Relaxed point defects in Ga3Pt5 (Pbam)

Each is one defect in a periodic cell, named by the atoms that it adds and removes. Nearby atoms may have rearranged, and its site needn't be the most stable one. Unless it was free, the lattice is the bulk crystal's, which may come from another functional.

One Pt vacancy (Ga24Pt39), relaxed in r2SCAN:
63
Lattice="-5.5162 0 7.8856 0 0 -15.7711 0 -10.9489 0" pbc="T T T"
Ga -0.91 -6.943 -13.875
Pt -1.098 -9.792 -13.81
Pt -2.301 -7.983 -11.895
Pt 0 -5.474 -11.846
Pt -0.443 -2.518 -11.839
Ga 0 0 -11.792
Pt -1.174 -9.738 -9.863
Ga -0.958 -7.036 -9.859
Pt -1.584 -4.302 -9.862
Ga -1.849 -1.58 -9.86
Ga -3.723 -9.383 -9.846
Pt -3.901 -6.618 -9.846
Pt -5.128 -8.346 -7.886
Pt -2.372 -7.997 -7.886
Ga -2.781 -5.482 -7.886
Pt 0 -5.474 -7.886
Pt -3.181 -3.001 -7.886
Pt -0.411 -2.502 -7.886
Pt -2.734 -0.04 -7.886
Ga 0 0 -7.886
Ga -4.606 -4.006 -5.989
Pt -1.174 -9.738 -5.908
Ga -3.723 -9.383 -5.925
Ga -0.958 -7.036 -5.912
Pt -3.901 -6.618 -5.925
Pt -1.584 -4.302 -5.909
Ga -1.849 -1.58 -5.911
Pt -4.418 -1.157 -5.924
Pt -5.073 -8.431 -3.953
Pt -3.215 -2.966 -4.009
Ga 0 0 -3.979
Pt -2.301 -7.983 -3.877
Ga -2.758 -5.474 -3.943
Pt 0 -5.474 -3.925
Pt -0.443 -2.518 -3.932
Pt -2.758 0 -3.943
Pt -1.098 -9.792 -1.961
Ga -3.667 -9.369 -1.974
Pt -3.932 -6.647 -1.976
Pt -1.615 -4.331 -1.96
Ga -4.558 -3.913 -1.974
Ga -1.793 -1.566 -1.96
Pt -4.342 -1.211 -1.978
Ga -0.91 -6.943 -1.896
Pt -2.782 -10.909 0
Pt -5.105 -8.447 0
Pt -2.335 -7.948 0
Ga -2.735 -5.467 0
Pt -3.144 -2.952 0
Pt -0.388 -2.603 0
Ga 0 0 0
Ga -3.667 -9.369 1.974
Pt -3.932 -6.647 1.976
Pt -1.615 -4.331 1.96
Ga -4.558 -3.913 1.974
Ga -1.793 -1.566 1.96
Pt -4.342 -1.211 1.978
Ga -2.758 -5.474 3.943
Pt -2.758 0 3.943
Pt -5.073 -8.431 3.953
Pt -3.215 -2.966 4.009
Pt -4.418 -1.157 5.924
Ga -4.606 -4.006 5.989
